Relaxed point defects in Na2MgCu2Si2Se6 (C2)

Each is one defect in a periodic cell, named by the atoms that it adds and removes. Nearby atoms may have rearranged, and its site needn't be the most stable one. Unless it was free, the lattice is the bulk crystal's, which may come from another functional.

Cu in place of one Se atom (Cu9Mg4Na8Se23Si8, charge -2, atomic moments summing to 0.4 μB), relaxed in r2SCAN+rVV10:
52
Lattice="-5.4974 -5.7326 7.662 -5.4974 5.7326 7.662 -7.7122 -5.7326 -7.6631" pbc="T T T"
Na -8.742 -3.862 -3.94
Se -10.911 -3.84 -1.998
Se -11.087 -7.551 -1.863
Se -7.712 -5.865 -1.794
Se -7.833 -1.831 -1.84
Cu -6.647 -3.809 -1.34
Si -9.922 -5.708 -1.191
Cu -12.559 -2.798 -0.42
Mg -10.023 -1.916 -0.175
Mg -3.167 -1.909 0.026
Si -9.95 -5.717 1.118
Si -6.666 -0.03 1.168
Si -12.86 -0.055 1.322
Cu -6.674 -3.807 1.359
Se -12.205 -9.284 1.644
Cu -13.177 -3.962 1.639
Se -9.013 -3.689 1.735
Cu -11.968 -2.004 1.738
Se -2.077 -0.141 1.745
Se -8.67 -7.496 1.805
Se -12.085 -6.007 1.844
Se -5.442 -1.845 1.809
Se -8.897 -0.127 1.797
Na -14.177 -1.957 3.749
Na -10.979 -7.807 3.832
Na -11.086 -3.874 3.827
Na -4.436 -3.774 3.825
Na -7.723 -1.982 3.874
Na -7.678 1.976 3.876
Se -16.536 -5.803 5.684
Se -6.658 -0.038 5.801
Se -9.931 -5.875 5.858
Se -13.113 -3.775 5.944
Se -6.502 -3.776 5.892
Se -10.042 -1.832 5.854
Se -9.811 1.99 5.933
Se -6.613 3.904 5.893
Cu -15.445 -3.814 6.299
Cu -8.825 -3.816 6.302
Si -12.124 -5.761 6.536
Si -8.797 -0.015 6.501
Mg -5.56 -1.863 7.533
Mg -12.106 -1.933 7.673
Si -8.84 0 8.798
Cu -8.745 -3.889 8.983
Cu -15.371 -3.747 9.004
Se -11.108 -3.806 9.42
Se -7.651 -1.836 9.438
Se -11.045 -0.117 9.455
Se -7.813 1.933 9.465
Na -9.96 -1.996 11.473
Si -10.935 0.002 14.328

Si in place of one Na atom (Cu8Mg4Na7Se24Si9, charge +1), relaxed in r2SCAN+rVV10:
52
Lattice="-5.4974 -5.7326 7.662 -5.4974 5.7326 7.662 -7.7122 -5.7326 -7.6631" pbc="T T T"
Si -7.728 -5.683 -6.43
Na -8.862 -3.725 -3.837
Se -7.789 -5.906 -1.967
Se -7.768 -1.825 -1.937
Se -11.18 -7.573 -1.837
Se -10.938 -3.745 -1.769
Cu -6.646 -3.859 -1.459
Si -9.973 -5.757 -1.213
Mg -9.733 -1.95 -0.137
Mg -3.348 -1.949 0.017
Si -9.897 -5.739 1.08
Si -6.648 -0.005 1.086
Cu -6.565 -3.819 1.262
Cu -13.24 -3.791 1.503
Se -8.706 -7.576 1.726
Se -8.897 -3.751 1.672
Se -12.223 -9.454 1.812
Se -12.071 -5.831 1.813
Se -5.433 -1.812 1.769
Se -8.84 -0.144 1.758
Se -2.193 -0.156 1.953
Se -12.119 -1.773 2.14
Si -14.125 -1.967 3.709
Na -10.93 -7.734 3.801
Na -10.865 -3.894 3.839
Na -4.464 -3.809 3.841
Na -7.704 -2.017 3.812
Na -7.708 1.946 3.818
Se -9.882 -5.866 5.84
Se -13.098 -3.755 5.8
Se -10.012 -1.827 5.831
Se -6.625 -0.142 5.831
Se -16.538 -5.873 5.904
Se -9.807 1.958 5.895
Se -6.514 -3.793 5.976
Se -6.709 3.873 5.959
Cu -15.428 -3.798 6.228
Si -12.083 -5.742 6.448
Cu -8.843 -3.808 6.369
Cu -5.534 1.88 6.37
Si -8.804 -0.014 6.511
Mg -12.091 -1.937 7.615
Mg -5.518 -1.906 7.678
Si -8.833 -0.038 8.804
Cu -15.41 -3.821 8.946
Cu -8.791 -3.822 9.046
Se -11.13 -3.775 9.377
Se -7.608 -1.828 9.495
Se -11.023 -0.14 9.46
Se -7.866 1.958 9.459
Na -9.952 -2.002 11.505
Si -11.006 -0.033 14.26

Si in place of one Na atom (Cu8Mg4Na7Se24Si9, charge +3), relaxed in r2SCAN+rVV10:
52
Lattice="-5.4974 -5.7326 7.662 -5.4974 5.7326 7.662 -7.7122 -5.7326 -7.6631" pbc="T T T"
Si -7.645 -5.659 -6.353
Si -8.829 -6.874 -3.852
Na -8.818 -3.453 -3.84
Se -10.617 -7.614 -2.525
Se -7.756 -5.743 -2.077
Se -7.648 -1.752 -1.998
Se -10.959 -3.711 -1.899
Cu -6.521 -3.745 -1.53
Si -9.984 -5.662 -1.333
Mg -9.613 -1.955 -0.288
Mg -3.427 -2.099 0.024
Si -9.957 -5.806 0.966
Si -6.677 -0.08 1.136
Cu -6.655 -3.801 1.209
Se -8.741 -7.632 1.542
Cu -13.361 -3.936 1.46
Se -8.998 -3.786 1.55
Se -8.896 -0.239 1.731
Se -12.097 -5.879 1.765
Se -5.456 -1.87 1.825
Se -12.166 -9.444 1.882
Se -2.173 -0.008 2.035
Se -12.534 -1.888 2.493
Na -10.752 -7.661 3.801
Na -10.802 -3.96 3.838
Na -4.634 -3.972 3.812
Na -7.715 -2.064 3.828
Na -7.718 1.879 3.822
Se -12.961 -3.781 5.786
Se -9.965 -1.868 5.836
Se -9.712 1.896 5.828
Se -16.527 -5.88 5.872
Se -6.526 -0.233 5.923
Se -9.773 -5.876 5.973
Se -6.42 -3.787 6.096
Se -6.68 3.834 6.101
Cu -15.273 -3.927 6.152
Cu -8.763 -3.801 6.439
Cu -5.512 1.831 6.439
Si -11.986 -5.708 6.516
Si -8.746 -0.074 6.52
Mg -11.983 -2.113 7.647
Mg -5.802 -1.954 7.935
Si -8.933 0.024 8.802
Cu -15.4 -3.907 8.854
Cu -8.903 -3.735 9.156
Se -11.146 -0.145 9.347
Se -11.203 -3.849 9.5
Se -7.956 1.946 9.536
Se -7.769 -1.753 9.641
Na -10.16 -1.937 11.508
Si -10.953 -0.074 14.336

Si in place of one Na atom (Cu8Mg4Na7Se24Si9, charge -1), loosely relaxed in r2SCAN+rVV10:
52
Lattice="-5.4974 -5.7326 7.662 -5.4974 5.7326 7.662 -7.7122 -5.7326 -7.6631" pbc="T T T"
Si -7.678 -5.727 -6.542
Si -10.607 -4.343 -2.924
Se -11.047 -7.485 -1.932
Se -7.375 -6.083 -1.862
Se -7.886 -1.914 -1.794
Si -9.561 -5.739 -1.434
Cu -6.646 -3.879 -1.429
Se -11.581 -3.485 -1.053
Mg -3.302 -1.913 -0.104
Mg -13.178 -7.601 -0.029
Mg -9.859 -1.786 0.103
Si -9.813 -5.674 0.894
Si -6.544 0.004 1.145
Cu -13.029 -3.76 1.289
Cu -6.506 -3.83 1.271
Se -12.182 -9.473 1.661
Se -8.668 -7.526 1.655
Se -11.955 -5.861 1.716
Se -8.83 -3.756 1.698
Se -2.145 -0.213 1.683
Se -5.346 -1.837 1.781
Se -11.929 -1.723 1.933
Se -8.726 -0.071 1.864
Cu -3.152 1.812 2.532
Na -14.262 -2.007 3.732
Na -7.705 2.007 3.75
Na -11.173 -7.821 3.774
Na -10.958 -3.875 3.78
Na -4.292 -3.774 3.771
Na -7.657 -2.021 3.785
Se -9.999 -5.933 5.77
Se -16.487 -5.798 5.825
Se -9.922 -1.947 5.818
Se -6.634 -0.063 5.762
Se -9.8 1.931 5.84
Se -13.078 -3.799 5.872
Se -6.427 -3.676 5.875
Cu -8.752 -3.953 6.138
Cu -15.409 -3.749 6.265
Si -12.169 -5.803 6.511
Si -8.803 -0.069 6.453
Cu -6.237 2.163 6.534
Mg -11.987 -1.996 7.681
Si -8.701 -0.09 8.75
Cu -15.359 -3.793 8.918
Se -7.681 1.954 9.225
Se -11.006 -3.783 9.441
Se -7.505 -1.847 9.514
Se -10.881 -0.111 9.468
Na -9.993 -1.871 11.618
Se -12.382 -1.522 13.256
Si -10.975 0.054 14.144

Si in place of one Na atom (Cu8Mg4Na7Se24Si9, charge -3), loosely relaxed in r2SCAN+rVV10:
52
Lattice="-5.4974 -5.7326 7.662 -5.4974 5.7326 7.662 -7.7122 -5.7326 -7.6631" pbc="T T T"
Si -7.982 -5.75 -6.218
Si -7.402 -3.992 -4.844
Cu -6.83 -3.911 -2.626
Se -11.228 -7.415 -2.034
Se -7.802 -5.921 -1.718
Se -10.976 -3.726 -1.701
Se -7.909 -1.817 -1.73
Si -9.985 -5.716 -1.155
Mg -3.408 -2.063 -0.064
Mg -9.985 -1.835 0.013
Se -11.507 -9.276 0.924
Si -9.973 -5.68 1.163
Si -6.581 -0.009 1.25
Cu -13.268 -3.795 1.416
Cu -6.764 -3.82 1.498
Se -9.07 -3.651 1.79
Se -12.058 -1.815 1.836
Se -2.493 -0.454 1.798
Se -12.141 -5.816 1.889
Se -5.488 -1.899 1.862
Se -8.564 -7.265 2.031
Se -8.748 -0.024 1.952
Se -14.669 -8.216 2.151
Na -10.883 -7.675 3.667
Na -4.486 -3.909 3.822
Na -11.156 -3.736 3.915
Na -14.385 -2.025 3.866
Na -7.772 -1.974 3.923
Na -7.679 2.003 3.929
Se -10.065 -5.829 5.836
Se -9.953 1.926 5.835
Se -16.685 -5.862 5.868
Se -10.079 -1.822 5.909
Se -6.722 -0.083 5.925
Se -6.76 3.961 5.949
Se -6.614 -3.762 5.956
Se -13.267 -3.734 6.158
Cu -15.653 -3.732 6.31
Cu -8.938 -3.825 6.431
Cu -5.588 1.954 6.396
Si -12.221 -5.777 6.624
Si -8.919 0.029 6.69
Si -5.604 -5.674 6.763
Mg -5.519 -1.873 7.617
Mg -12.098 -1.814 7.778
Cu -14.635 -3.585 8.668
Si -8.766 -0.235 8.975
Cu -8.689 -3.953 9.203
Se -7.876 1.928 9.391
Se -11.031 -3.735 9.47
Se -11.073 -0.056 9.505
Na -9.481 -2.006 11.376

Si in place of one Na atom (Cu8Mg4Na7Se24Si9, charge +2, atomic moments summing to 0.7 μB), loosely relaxed in r2SCAN+rVV10:
52
Lattice="-5.4974 -5.7326 7.662 -5.4974 5.7326 7.662 -7.7122 -5.7326 -7.6631" pbc="T T T"
Si -7.678 -5.695 -6.394
Na -8.823 -3.626 -3.842
Se -10.922 -7.548 -2.234
Se -7.768 -5.857 -2.047
Se -7.737 -1.813 -1.936
Se -10.938 -3.71 -1.829
Cu -6.583 -3.825 -1.491
Si -9.959 -5.691 -1.284
Mg -9.723 -1.941 -0.164
Mg -3.361 -2.007 0.048
Si -9.917 -5.771 1.014
Si -6.653 -0.033 1.117
Cu -6.601 -3.809 1.225
Cu -13.222 -3.827 1.405
Se -8.715 -7.598 1.639
Se -8.937 -3.775 1.625
Se -12.195 -9.448 1.813
Se -12.081 -5.862 1.751
Se -5.438 -1.838 1.804
Se -8.851 -0.183 1.769
Se -2.158 -0.13 2.033
Se -12.217 -1.822 2.216
Na -10.869 -7.7 3.8
Na -10.878 -3.914 3.838
Na -4.541 -3.914 3.813
Na -7.714 -2.051 3.821
Si -14.313 -1.672 3.825
Na -7.716 1.925 3.818
Se -13.075 -3.771 5.799
Se -9.985 -1.834 5.84
Se -16.545 -5.858 5.897
Se -9.853 -5.864 5.905
Se -6.569 -0.183 5.875
Se -9.753 1.944 5.883
Se -6.484 -3.777 6.021
Se -6.707 3.869 6.003
Cu -15.411 -3.818 6.237
Cu -8.822 -3.804 6.416
Cu -5.526 1.871 6.381
Si -12.063 -5.732 6.483
Si -8.768 -0.033 6.529
Mg -12.058 -2.006 7.602
Mg -5.691 -1.943 7.809
Si -8.852 0.002 8.825
Cu -15.394 -3.862 8.919
Cu -8.835 -3.829 9.131
Se -11.162 -3.792 9.424
Se -11.062 -0.133 9.405
Se -7.843 1.961 9.514
Se -7.686 -1.816 9.575
Na -10.048 -1.968 11.51
Si -11 -0.038 14.294

Si in place of one Na atom (Cu8Mg4Na7Se24Si9, charge -2, atomic moments summing to 0.4 μB), loosely relaxed in r2SCAN+rVV10:
52
Lattice="-5.4974 -5.7326 7.662 -5.4974 5.7326 7.662 -7.7122 -5.7326 -7.6631" pbc="T T T"
Si -7.959 -5.701 -6.207
Si -7.283 -4.046 -4.78
Cu -6.819 -3.904 -2.545
Se -11.201 -7.424 -2.024
Se -7.922 -1.808 -1.76
Se -7.765 -5.921 -1.664
Se -10.94 -3.746 -1.674
Si -9.959 -5.737 -1.131
Mg -3.399 -2.007 -0.035
Mg -9.964 -1.857 0.041
Se -11.521 -9.249 0.951
Si -9.954 -5.712 1.18
Si -6.617 -0.068 1.251
Cu -13.219 -3.79 1.394
Cu -6.673 -3.934 1.535
Se -8.995 -3.703 1.789
Se -2.485 -0.366 1.806
Se -12.139 -5.827 1.888
Se -5.475 -1.944 1.857
Se -12.063 -1.812 1.854
Se -8.544 -7.297 2.047
Se -8.782 -0.068 1.951
Na -10.894 -7.655 3.704
Na -4.452 -3.887 3.879
Na -11.141 -3.759 3.889
Na -7.745 -2.038 3.89
Na -14.329 -1.94 3.895
Na -7.729 1.998 3.919
Se -6.692 -0.077 5.832
Se -16.668 -5.877 5.887
Se -10.058 -5.84 5.856
Se -10.069 -1.851 5.893
Se -9.932 1.939 5.88
Se -6.583 -3.762 5.967
Se -6.744 3.95 5.977
Se -13.259 -3.746 6.156
Cu -15.645 -3.747 6.32
Cu -8.904 -3.847 6.399
Cu -5.554 1.944 6.392
Si -8.884 0.006 6.526
Si -12.225 -5.791 6.624
Si -5.577 -5.676 6.779
Mg -5.511 -1.835 7.598
Mg -12.109 -1.895 7.784
Cu -14.632 -3.614 8.66
Si -8.76 -0.084 8.818
Cu -8.76 -3.905 9.11
Se -7.831 1.918 9.447
Se -11.102 -3.803 9.508
Se -7.533 -1.927 9.478
Se -10.935 -0.191 9.561
Na -9.778 -2.095 11.55

Si in place of one Mg atom (Cu8Mg3Na8Se24Si9, charge -2), loosely relaxed in r2SCAN+rVV10:
52
Lattice="-5.4974 -5.7326 7.662 -5.4974 5.7326 7.662 -7.7122 -5.7326 -7.6631" pbc="T T T"
Si -7.679 -5.75 -6.52
Na -8.73 -3.832 -3.887
Se -11.097 -7.496 -1.896
Se -10.788 -3.741 -1.922
Se -7.814 -1.826 -1.818
Se -7.735 -5.878 -1.735
Cu -6.663 -3.823 -1.323
Si -9.958 -5.716 -1.12
Mg -3.223 -1.951 0.029
Mg -9.978 -1.934 -0.035
Cu -13.251 -4.119 1.14
Si -6.627 -0.029 1.146
Si -9.964 -5.739 1.224
Cu -6.546 -3.825 1.301
Se -8.708 -7.585 1.734
Se -8.876 -3.764 1.69
Se -12.099 -1.958 1.729
Se -12.219 -9.528 1.769
Se -5.392 -1.832 1.801
Se -8.825 -0.17 1.784
Se -2.175 -0.144 1.827
Se -11.899 -5.815 2.393
Na -7.736 -2.235 3.769
Na -14.294 -2.004 3.841
Na -7.766 2.17 3.788
Na -10.968 -7.95 3.888
Na -4.442 -3.821 3.859
Na -10.958 -3.595 3.863
Se -6.824 -0.055 5.228
Se -16.522 -5.848 5.826
Se -9.882 -5.892 5.88
Se -13.111 -3.786 5.91
Se -6.477 -3.804 5.872
Se -10.005 -1.866 5.908
Se -6.599 3.77 5.921
Se -9.829 1.96 5.966
Cu -8.769 -3.856 6.321
Cu -15.478 -3.766 6.333
Si -8.75 -0.026 6.428
Si -12.083 -5.761 6.514
Cu -5.373 1.639 6.467
Si -5.514 -0.454 7.59
Mg -12.105 -1.955 7.659
Si -8.739 -0.033 8.777
Cu -15.423 -3.859 9.001
Cu -8.762 -3.818 9.01
Se -11.116 -3.786 9.417
Se -10.968 -0.142 9.382
Se -7.85 1.944 9.529
Se -7.677 -1.822 9.612
Na -9.936 -1.992 11.486
Si -11.018 -0.021 14.169

Si in place of one Mg atom (Cu8Mg3Na8Se24Si9, charge -1, atomic moments summing to 0.5 μB), loosely relaxed in r2SCAN+rVV10:
52
Lattice="-5.4974 -5.7326 7.662 -5.4974 5.7326 7.662 -7.7122 -5.7326 -7.6631" pbc="T T T"
Si -7.685 -5.763 -6.516
Na -8.776 -3.819 -3.868
Se -11.184 -7.492 -1.766
Se -7.746 -5.895 -1.778
Se -10.859 -3.759 -1.824
Se -7.839 -1.828 -1.815
Cu -6.696 -3.831 -1.326
Si -9.931 -5.729 -1.095
Mg -9.941 -1.911 -0.006
Mg -3.26 -1.923 0.002
Si -6.603 -0.027 1.148
Si -9.889 -5.742 1.23
Cu -13.214 -4.072 1.196
Cu -6.512 -3.831 1.307
Se -8.839 -3.761 1.707
Se -12.075 -1.96 1.741
Se -12.214 -9.559 1.805
Se -8.676 -7.598 1.761
Se -5.368 -1.831 1.801
Se -8.795 -0.156 1.815
Se -2.176 -0.145 1.825
Se -11.884 -5.834 2.316
Na -4.424 -3.822 3.848
Na -7.729 -2.22 3.768
Na -14.324 -2.021 3.837
Na -7.757 2.123 3.783
Na -10.979 -7.945 3.889
Na -10.959 -3.642 3.866
Se -6.827 -0.078 5.31
Se -16.524 -5.853 5.833
Se -9.915 -5.88 5.848
Se -13.146 -3.782 5.912
Se -6.487 -3.815 5.852
Se -10.031 -1.867 5.875
Se -6.628 3.792 5.897
Se -9.864 1.969 5.95
Cu -8.784 -3.853 6.294
Cu -15.504 -3.764 6.361
Si -8.819 -0.016 6.422
Cu -5.463 1.693 6.419
Si -12.11 -5.757 6.512
Si -5.494 -0.435 7.598
Mg -12.1 -1.967 7.656
Si -8.763 -0.03 8.75
Cu -15.416 -3.857 9.029
Cu -8.724 -3.803 8.974
Se -11.073 -3.785 9.411
Se -7.56 -1.806 9.448
Se -10.958 -0.16 9.418
Se -7.816 1.942 9.459
Na -9.867 -2 11.472
Si -11.015 -0.018 14.171

Si in place of one Mg atom (Cu8Mg3Na8Se24Si9, charge -3, atomic moments summing to 0.5 μB), loosely relaxed in r2SCAN+rVV10:
52
Lattice="-5.4974 -5.7326 7.662 -5.4974 5.7326 7.662 -7.7122 -5.7326 -7.6631" pbc="T T T"
Si -7.675 -5.714 -6.514
Na -8.692 -3.898 -3.839
Se -10.989 -7.619 -2.096
Se -10.807 -3.764 -1.952
Se -7.771 -1.85 -1.807
Se -7.798 -5.88 -1.683
Cu -6.628 -3.876 -1.316
Si -10.117 -5.793 -1.135
Mg -9.98 -1.98 -0.065
Mg -3.227 -1.991 0.056
Si -6.653 -0.037 1.143
Si -10.096 -5.765 1.205
Cu -13.277 -3.958 1.17
Cu -6.567 -3.897 1.301
Se -8.767 -7.574 1.722
Se -8.911 -3.809 1.658
Se -8.857 -0.187 1.745
Se -12.228 -9.489 1.767
Se -12.054 -1.884 1.762
Se -5.439 -1.86 1.789
Se -2.168 -0.161 1.837
Se -11.979 -5.75 2.452
Na -4.51 -3.897 3.828
Na -7.743 -2.217 3.752
Na -14.194 -2.018 3.822
Na -7.809 2.196 3.77
Na -10.965 -7.927 3.898
Na -10.899 -3.589 3.876
Se -6.748 0.009 5.136
Se -16.531 -5.876 5.824
Se -9.849 -5.913 5.91
Se -13.037 -3.778 5.911
Se -6.466 -3.744 5.906
Se -9.941 -1.849 5.907
Se -6.645 3.851 5.9
Se -9.787 1.929 5.978
Cu -8.76 -3.863 6.336
Cu -15.391 -3.845 6.261
Si -8.606 -0.038 6.428
Si -12.054 -5.766 6.516
Cu -5.415 1.772 6.469
Si -5.606 -0.257 7.635
Mg -12.087 -1.888 7.661
Si -8.511 -0.079 8.755
Cu -15.436 -3.865 8.978
Cu -8.818 -3.871 9.061
Se -10.871 -0.154 9.323
Se -11.168 -3.782 9.409
Se -7.89 1.966 9.601
Se -7.75 -1.915 9.794
Na -10.027 -2.003 11.502
Si -11.025 0.024 14.174

Si in place of one Cu atom (Cu7Mg4Na8Se24Si9, charge +1), relaxed in r2SCAN+rVV10:
52
Lattice="-5.4974 -5.7326 7.662 -5.4974 5.7326 7.662 -7.7122 -5.7326 -7.6631" pbc="T T T"
Si -7.756 -5.734 -6.535
Na -8.773 -3.801 -3.83
Se -7.728 -5.859 -1.781
Se -10.865 -3.745 -1.818
Se -7.79 -1.817 -1.837
Se -11.121 -7.566 -1.75
Cu -6.635 -3.814 -1.337
Si -9.922 -5.723 -1.135
Mg -9.832 -1.915 -0.044
Mg -3.321 -1.878 -0.021
Si -13.208 -3.804 0.804
Si -9.894 -5.685 1.16
Si -6.598 -0.009 1.154
Cu -6.545 -3.818 1.343
Se -12.192 -9.537 1.766
Se -8.881 -3.724 1.755
Se -5.379 -1.825 1.819
Se -8.798 -0.135 1.818
Se -2.203 -0.131 1.843
Se -8.738 -7.515 1.857
Se -12.095 -5.745 1.945
Se -12.08 -1.888 1.89
Na -7.722 -2.038 3.821
Na -7.729 1.918 3.818
Na -10.98 -7.778 3.876
Na -10.939 -3.771 3.924
Na -4.437 -3.774 3.884
Na -14.344 -1.978 3.929
Se -6.634 -0.164 5.732
Se -16.523 -5.872 5.847
Se -9.919 -5.844 5.839
Se -6.741 3.937 5.763
Se -13.106 -3.752 5.926
Se -6.511 -3.781 5.907
Se -10.02 -1.809 5.886
Se -9.798 1.982 5.934
Cu -5.529 1.909 6.249
Cu -15.431 -3.832 6.335
Cu -8.839 -3.8 6.328
Si -12.102 -5.731 6.524
Si -8.783 0.003 6.495
Mg -5.528 -1.964 7.634
Mg -12.112 -1.923 7.69
Si -8.763 -0.036 8.792
Cu -15.349 -3.802 9.003
Cu -8.792 -3.821 9.009
Se -11.118 -3.756 9.441
Se -7.567 -1.848 9.459
Se -10.929 -0.11 9.513
Se -7.744 1.965 9.511
Na -9.881 -2.017 11.48
Si -11.004 -0.028 14.154

Si in place of one Cu atom (Cu7Mg4Na8Se24Si9, charge +3), relaxed in r2SCAN+rVV10:
52
Lattice="-5.4974 -5.7326 7.662 -5.4974 5.7326 7.662 -7.7122 -5.7326 -7.6631" pbc="T T T"
Si -7.801 -5.716 -6.528
Na -8.784 -3.819 -3.801
Se -7.772 -1.808 -1.859
Se -7.724 -5.85 -1.791
Se -11.127 -7.586 -1.733
Se -10.887 -3.743 -1.721
Cu -6.633 -3.81 -1.33
Si -9.912 -5.753 -1.141
Mg -9.738 -1.883 -0.05
Mg -3.403 -1.829 -0.005
Si -13.221 -3.802 0.867
Si -9.864 -5.652 1.146
Si -6.6 0.01 1.159
Cu -6.542 -3.809 1.342
Se -12.176 -9.573 1.803
Se -12.143 -5.682 1.824
Se -8.873 -3.701 1.76
Se -12.137 -1.944 1.803
Se -5.387 -1.815 1.847
Se -8.803 -0.119 1.823
Se -8.782 -7.509 1.882
Se -2.232 -0.126 1.85
Na -7.704 -2.012 3.842
Na -7.763 1.928 3.829
Na -10.973 -7.804 3.893
Na -10.915 -3.758 3.916
Na -4.434 -3.778 3.894
Na -14.371 -1.972 3.934
Se -9.907 -5.835 5.83
Se -16.505 -5.866 5.868
Se -6.533 -3.807 5.912
Se -13.087 -3.735 5.913
Se -10.009 -1.812 5.884
Se -6.61 -0.162 5.879
Se -6.693 3.874 5.908
Se -9.793 1.991 5.965
Cu -15.402 -3.833 6.324
Cu -5.497 1.874 6.279
Cu -8.852 -3.796 6.366
Si -12.092 -5.714 6.519
Si -8.811 0.007 6.522
Mg -5.529 -2.05 7.665
Mg -12.122 -1.911 7.699
Si -8.771 -0.091 8.811
Cu -15.346 -3.794 8.962
Cu -8.824 -3.819 9.028
Se -7.672 1.954 9.41
Se -11.14 -3.731 9.465
Se -7.562 -1.876 9.488
Se -10.92 -0.084 9.561
Na -9.85 -2.002 11.493
Si -10.973 -0.018 14.163

Si in place of one Cu atom (Cu7Mg4Na8Se24Si9, charge -1), relaxed in r2SCAN+rVV10:
52
Lattice="-5.4974 -5.7326 7.662 -5.4974 5.7326 7.662 -7.7122 -5.7326 -7.6631" pbc="T T T"
Si -7.605 -5.706 -6.528
Na -8.825 -3.8 -3.853
Se -7.747 -5.88 -1.861
Se -11.114 -7.561 -1.805
Se -10.95 -3.773 -1.813
Se -7.8 -1.836 -1.822
Cu -6.643 -3.847 -1.37
Si -9.931 -5.71 -1.168
Mg -9.908 -1.923 -0.084
Mg -3.257 -1.979 -0.045
Si -9.884 -5.749 1.13
Si -6.517 -0.005 1.14
Cu -6.581 -3.824 1.333
Si -13.23 -3.62 1.535
Se -12.259 -9.384 1.703
Se -8.906 -3.754 1.74
Se -8.687 -7.582 1.773
Se -5.356 -1.855 1.788
Se -2.084 -0.229 1.821
Se -8.699 -0.091 1.798
Se -11.999 -5.91 1.936
Se -11.581 -1.431 1.925
Na -10.955 -7.8 3.833
Na -11.128 -3.753 3.784
Na -14.282 -2.138 3.843
Na -7.678 -1.975 3.827
Na -7.631 1.938 3.791
Na -4.546 -3.817 3.883
Se -9.905 -5.882 5.794
Se -16.544 -5.848 5.758
Se -10.022 -1.833 5.76
Se -6.628 -0.017 5.848
Se -6.695 3.925 5.771
Se -13.109 -3.796 5.944
Se -6.527 -3.745 5.95
Se -9.813 1.959 5.851
Cu -15.449 -3.83 6.327
Cu -8.865 -3.822 6.28
Si -12.072 -5.763 6.516
Si -8.822 -0.022 6.47
Cu -5.556 2.049 6.943
Mg -12.108 -1.962 7.613
Mg -5.534 -1.815 7.626
Si -8.954 -0.061 8.756
Cu -8.652 -3.908 8.965
Cu -15.414 -3.826 9.016
Se -10.986 -3.768 9.359
Se -7.633 -1.819 9.428
Se -11.126 -0.222 9.432
Se -8.123 1.884 9.502
Na -9.907 -2.047 11.472
Si -11.005 -0.018 14.161

Si in place of one Cu atom (Cu7Mg4Na8Se24Si9, charge -3), loosely relaxed in r2SCAN+rVV10:
52
Lattice="-5.4974 -5.7326 7.662 -5.4974 5.7326 7.662 -7.7122 -5.7326 -7.6631" pbc="T T T"
Na -8.903 -3.92 -3.924
Se -7.74 -5.892 -1.874
Se -11.126 -7.593 -1.786
Se -10.947 -3.815 -1.77
Se -7.791 -1.841 -1.829
Cu -6.636 -3.853 -1.369
Si -9.923 -5.751 -1.132
Mg -9.843 -2.014 -0.063
Mg -3.22 -1.926 -0.108
Mg -13.182 -7.694 0.117
Si -6.451 0.05 1.1
Si -9.879 -5.863 1.161
Si -13.308 -0.589 1.216
Cu -6.53 -3.846 1.31
Si -13.198 -2.897 1.573
Se -2.394 -0.006 1.595
Se -12.373 -9.676 1.735
Se -8.691 -7.728 1.713
Se -8.821 -3.897 1.744
Se -5.378 -1.852 1.749
Se -8.581 -0.042 1.799
Se -11.993 -5.963 1.862
Se -11.157 -1.449 2.01
Na -11.077 -7.922 3.715
Na -11.205 -3.75 3.65
Na -14.549 -1.967 3.848
Na -7.69 -1.982 3.823
Na -7.594 1.877 3.819
Na -4.547 -3.881 3.883
Se -6.743 4.027 5.545
Se -9.931 -5.894 5.659
Se -16.542 -5.874 5.835
Se -9.955 -1.869 5.844
Se -9.801 1.929 5.846
Se -13.103 -3.786 5.877
Se -6.47 -3.744 5.981
Se -6.579 0.025 5.979
Cu -8.803 -3.899 6.292
Cu -15.435 -3.854 6.355
Si -12.054 -5.743 6.471
Si -8.777 -0.027 6.535
Cu -5.633 2.357 6.978
Mg -12.107 -1.973 7.606
Si -8.906 0.036 8.819
Cu -8.669 -3.597 8.886
Cu -15.562 -3.909 9.043
Se -10.996 -3.705 9.364
Se -11.089 -0.226 9.45
Se -8.112 2.008 9.492
Se -7.563 -1.665 9.568
Na -9.862 -2.032 11.506
Si -11.021 -0.079 14.271

Si in place of one Cu atom (Cu7Mg4Na8Se24Si9, charge +2, atomic moments summing to 0.7 μB), relaxed in r2SCAN+rVV10:
52
Lattice="-5.4974 -5.7326 7.662 -5.4974 5.7326 7.662 -7.7122 -5.7326 -7.6631" pbc="T T T"
Si -7.788 -5.719 -6.532
Na -8.776 -3.811 -3.807
Se -7.728 -5.854 -1.779
Se -10.877 -3.74 -1.767
Se -7.779 -1.81 -1.846
Se -11.124 -7.574 -1.737
Cu -6.636 -3.811 -1.328
Si -9.919 -5.737 -1.133
Mg -9.778 -1.894 -0.048
Mg -3.365 -1.847 -0.008
Si -13.213 -3.803 0.859
Si -9.876 -5.664 1.155
Si -6.595 -0.004 1.163
Cu -6.544 -3.813 1.347
Se -12.183 -9.558 1.794
Se -8.88 -3.708 1.763
Se -12.119 -1.926 1.845
Se -5.38 -1.823 1.842
Se -8.798 -0.126 1.824
Se -8.765 -7.508 1.882
Se -12.129 -5.7 1.879
Se -2.222 -0.13 1.86
Na -7.71 -2.019 3.841
Na -7.748 1.922 3.825
Na -10.977 -7.792 3.892
Na -10.926 -3.762 3.929
Na -4.432 -3.774 3.893
Na -14.361 -1.977 3.943
Se -9.916 -5.838 5.839
Se -6.62 -0.161 5.817
Se -6.721 3.901 5.841
Se -16.513 -5.87 5.858
Se -6.52 -3.798 5.905
Se -13.097 -3.745 5.927
Se -10.016 -1.81 5.892
Se -9.795 1.987 5.957
Cu -15.417 -3.832 6.335
Cu -5.51 1.892 6.281
Cu -8.843 -3.798 6.352
Si -12.097 -5.722 6.529
Si -8.8 0.004 6.515
Mg -5.531 -2.018 7.65
Mg -12.118 -1.918 7.704
Si -8.763 -0.072 8.804
Cu -15.345 -3.797 8.985
Cu -8.811 -3.821 9.025
Se -11.131 -3.745 9.462
Se -7.56 -1.866 9.481
Se -10.918 -0.092 9.547
Se -7.689 1.958 9.46
Na -9.858 -2.006 11.489
Si -10.988 -0.024 14.163
